Relaxed structures from a DFT study of the (210) twin boundary in monoclinic HfO2

They can include metastable forms and reference structures, such as a clean host or a free molecule. Learned potentials proposed many of the starting structures, and made any amorphous part.

The boundary's supercell (104 Hf and 208 O atoms), relaxed in r2SCAN:
312
Lattice="10.5898 0 0 4.4535 11.5256 0 -1.4613 3.6387 29.6094" pbc="T T T"
O 5.764 4.835 0.055
O 11.059 4.835 0.055
Hf 8.406 8.519 0.221
Hf 13.701 8.519 0.221
O 4.394 10.211 0.347
O 9.688 10.211 0.347
O 7.032 10.283 0.308
O 12.327 10.283 0.308
O 3.112 4.045 0.433
O 8.407 4.046 0.433
Hf 4.009 0.293 1.132
Hf 9.304 0.293 1.132
Hf 5.741 6.568 1.161
Hf 11.035 6.568 1.161
O 1.338 2.815 1.83
O 6.632 2.815 1.83
O 7.172 8.106 1.944
O 12.467 8.106 1.944
O 4.531 8.185 1.914
O 9.826 8.185 1.914
Hf 5.837 9.89 2.05
Hf 11.132 9.89 2.05
O 3.996 2.023 2.246
O 9.291 2.023 2.246
O 4.938 11.699 2.322
O 10.233 11.699 2.322
Hf 3.092 3.843 2.445
Hf 8.387 3.843 2.445
O 4.371 5.532 2.616
O 9.665 5.532 2.616
O 7.012 5.626 2.577
O 12.307 5.626 2.577
O 7.625 10.859 2.708
O 12.92 10.858 2.708
Hf 0.507 1.878 3.447
Hf 5.802 1.878 3.447
Hf 3.149 7.173 3.376
Hf 8.444 7.173 3.376
O 5.818 9.737 4.127
O 11.113 9.737 4.127
O 1.854 3.536 4.21
O 4.523 3.516 4.226
O 7.149 3.536 4.21
O 9.818 3.516 4.226
Hf 5.784 5.246 4.318
Hf 11.079 5.246 4.318
O 3.144 8.927 4.393
O 8.439 8.927 4.393
O 2.057 1.021 4.483
O 7.352 1.021 4.483
O 4.942 7.076 4.52
O 10.237 7.076 4.52
Hf 7.5 10.737 4.805
Hf 12.795 10.737 4.805
O 2.215 6.25 4.976
O 7.51 6.25 4.976
O 4.54 0.908 5.097
O 9.835 0.908 5.097
Hf 3.144 2.539 5.487
Hf 8.439 2.539 5.487
Hf 4.837 8.828 5.639
Hf 10.132 8.828 5.639
O 5.727 4.981 6.444
O 11.022 4.981 6.444
O 3.507 10.252 6.517
O 8.802 10.252 6.517
O 6.138 10.564 6.674
O 11.433 10.564 6.674
O 1.655 1.881 6.785
O 6.95 1.881 6.785
O 3.635 7.533 6.811
O 8.93 7.533 6.811
O 3.09 4.261 6.888
O 8.385 4.261 6.888
Hf 2.147 6.142 7.014
Hf 7.442 6.142 7.014
Hf 4.539 11.908 7.045
Hf 9.834 11.908 7.045
O 6.143 7.979 7.089
O 11.437 7.979 7.089
O 4.369 2.251 7.298
O 9.664 2.251 7.298
Hf 4.81 4.235 8.112
Hf 10.105 4.235 8.112
Hf 2.552 1.853 8.51
Hf 7.847 1.853 8.51
Hf 4.704 7.514 8.461
Hf 9.999 7.514 8.461
Hf 7.026 9.969 8.739
Hf 12.321 9.969 8.738
O 8.265 11.708 8.701
O 13.56 11.708 8.702
O 3.551 5.814 8.767
O 8.846 5.814 8.767
O 6.166 6.012 8.827
O 11.461 6.012 8.827
O 5.571 11.951 8.942
O 10.866 11.951 8.942
O 2.724 8.272 9.206
O 8.019 8.272 9.206
O 1.1 3.013 9.409
O 6.395 3.013 9.409
O 5.256 9.165 9.45
O 10.552 9.165 9.45
O 3.793 3.089 9.63
O 9.088 3.089 9.63
Hf -0.203 1.448 10.334
Hf 5.092 1.448 10.334
Hf 2.34 6.511 10.439
Hf 7.635 6.512 10.439
O 6.945 10.31 10.843
O 12.24 10.31 10.843
O 3.178 1.447 11.288
O 8.473 1.447 11.288
Hf 2.357 3.445 11.297
Hf 7.652 3.445 11.297
O 1.088 5.085 11.298
O 3.572 5.108 11.281
O 6.383 5.085 11.298
O 8.867 5.108 11.281
O 4.268 11.214 11.358
O 9.563 11.214 11.358
Hf 5.127 9.378 11.549
Hf 10.422 9.378 11.549
O 3.822 7.648 11.653
O 6.423 7.608 11.714
O 9.117 7.648 11.653
O 11.717 7.608 11.714
O 0.603 2.342 11.901
O 5.898 2.342 11.901
Hf 5.009 6.006 12.498
Hf 10.304 6.006 12.498
Hf 7.714 11.286 12.469
Hf 13.009 11.286 12.469
O 2.462 3.446 13.318
O 7.757 3.446 13.318
O 3.653 9.682 13.261
O 8.948 9.682 13.261
O 6.293 9.776 13.272
O 11.588 9.776 13.272
Hf 2.376 7.981 13.481
Hf 7.671 7.981 13.481
O 5.063 4.327 13.703
O 10.358 4.327 13.703
O 3.274 6.197 13.802
O 8.569 6.197 13.802
O 6.436 12.239 13.924
O 11.731 12.239 13.924
Hf 0.632 2.506 13.959
Hf 5.926 2.506 13.959
O 3.773 12.351 13.962
O 9.067 12.351 13.962
O 5.923 6.954 14.115
O 11.217 6.954 14.115
Hf 4.983 10.705 14.713
Hf 10.278 10.705 14.713
Hf 3.304 4.46 14.896
Hf 8.599 4.46 14.896
O 2.365 8.211 15.494
O 7.659 8.211 15.494
O 4.515 2.813 15.648
O 9.809 2.813 15.648
Hf 7.655 12.659 15.65
Hf 12.95 12.659 15.65
O 1.851 2.926 15.686
O 7.146 2.926 15.686
O 5.013 8.967 15.807
O 10.308 8.967 15.807
O 3.224 10.838 15.906
O 8.519 10.838 15.906
Hf 5.911 7.183 16.128
Hf 11.206 7.183 16.128
O 1.994 5.388 16.337
O 7.289 5.388 16.337
O 4.634 5.483 16.349
O 9.929 5.483 16.349
O 5.825 11.718 16.291
O 11.12 11.718 16.291
Hf 0.573 3.879 17.141
Hf 5.868 3.879 17.141
Hf 3.278 9.159 17.112
Hf 8.573 9.159 17.112
O 7.684 12.823 17.708
O 12.979 12.823 17.708
O 1.864 7.557 17.896
O 7.159 7.557 17.896
O 4.465 7.516 17.957
O 9.76 7.516 17.957
Hf 3.16 5.786 18.061
Hf 8.455 5.786 18.061
O 4.019 3.951 18.251
O 9.314 3.95 18.251
O 4.715 10.057 18.328
O 7.199 10.079 18.312
O 10.01 10.057 18.328
O 12.494 10.079 18.312
Hf 5.93 11.72 18.312
Hf 11.225 11.72 18.312
O 5.109 13.717 18.321
O 10.404 13.717 18.321
O 1.342 4.855 18.766
O 6.637 4.855 18.766
Hf 5.947 8.653 19.171
Hf 11.242 8.653 19.171
Hf 8.49 13.716 19.275
Hf 13.785 13.716 19.275
O 4.494 12.076 19.979
O 9.789 12.076 19.979
O 3.03 5.999 20.16
O 8.326 5.999 20.16
O 7.187 12.151 20.2
O 12.482 12.151 20.2
O 5.563 6.892 20.404
O 10.858 6.892 20.404
O 2.716 3.214 20.667
O 8.011 3.214 20.667
O 2.121 9.152 20.782
O 7.416 9.152 20.782
O 4.736 9.351 20.843
O 10.03 9.351 20.843
O 0.022 3.456 20.908
O 5.317 3.456 20.908
Hf 1.261 5.196 20.871
Hf 6.556 5.196 20.871
Hf 3.583 7.65 21.148
Hf 8.878 7.65 21.149
Hf 5.735 13.311 21.099
Hf 11.03 13.311 21.099
Hf 3.477 10.93 21.498
Hf 8.772 10.93 21.498
O 3.918 12.914 22.311
O 9.213 12.914 22.311
O 2.145 7.185 22.52
O 7.439 7.185 22.52
Hf 3.748 3.256 22.564
Hf 9.043 3.256 22.564
Hf 6.14 9.023 22.596
Hf 11.435 9.023 22.596
O 5.197 10.903 22.722
O 10.492 10.903 22.721
O 4.652 7.632 22.798
O 9.947 7.632 22.798
O 6.632 13.284 22.824
O 11.927 13.284 22.824
O 2.149 4.601 22.935
O 7.444 4.601 22.936
O 4.78 4.912 23.093
O 10.075 4.913 23.093
O 2.56 10.183 23.165
O 7.855 10.183 23.165
Hf 3.45 6.336 23.97
Hf 8.745 6.336 23.97
Hf 5.143 12.625 24.122
Hf 10.438 12.625 24.122
O 3.747 14.257 24.513
O 9.042 14.257 24.513
O 6.072 8.915 24.634
O 11.367 8.915 24.634
Hf 0.787 4.428 24.804
Hf 6.082 4.427 24.804
O 3.345 8.088 25.09
O 8.64 8.088 25.09
O 6.23 14.144 25.126
O 11.525 14.143 25.126
O 5.143 6.237 25.216
O 10.438 6.237 25.216
Hf 2.503 9.919 25.292
Hf 7.798 9.919 25.292
O 3.764 11.649 25.384
O 6.433 11.628 25.4
O 9.059 11.649 25.384
O 11.728 11.628 25.4
O 2.469 5.427 25.482
O 7.764 5.427 25.482
Hf 5.138 7.991 26.234
Hf 10.433 7.991 26.234
Hf 7.78 13.286 26.162
Hf 13.075 13.286 26.162
O 0.662 4.306 26.901
O 5.957 4.306 26.901
O 1.275 9.538 27.032
O 6.569 9.538 27.032
O 3.916 9.632 26.994
O 9.211 9.632 26.994
Hf 5.195 11.321 27.164
Hf 10.489 11.321 27.164
O 3.349 3.465 27.288
O 8.644 3.465 27.288
O 4.291 13.141 27.363
O 9.586 13.141 27.363
Hf 2.45 5.274 27.559
Hf 7.745 5.274 27.559
O 3.756 6.98 27.695
O 9.051 6.98 27.695
O 1.115 7.059 27.665
O 6.41 7.059 27.665
O 6.95 12.349 27.779
O 12.244 12.35 27.779
Hf 2.547 8.597 28.448
Hf 7.841 8.597 28.448
Hf 4.278 14.871 28.478
Hf 9.573 14.871 28.478
O 5.175 11.119 29.177
O 10.47 11.119 29.177
O 1.255 4.881 29.301
O 6.55 4.881 29.301
O 3.893 4.953 29.262
O 9.188 4.953 29.262
Hf -0.119 6.645 29.388
Hf 5.176 6.645 29.388
O 2.523 10.329 29.554
O 7.818 10.329 29.554
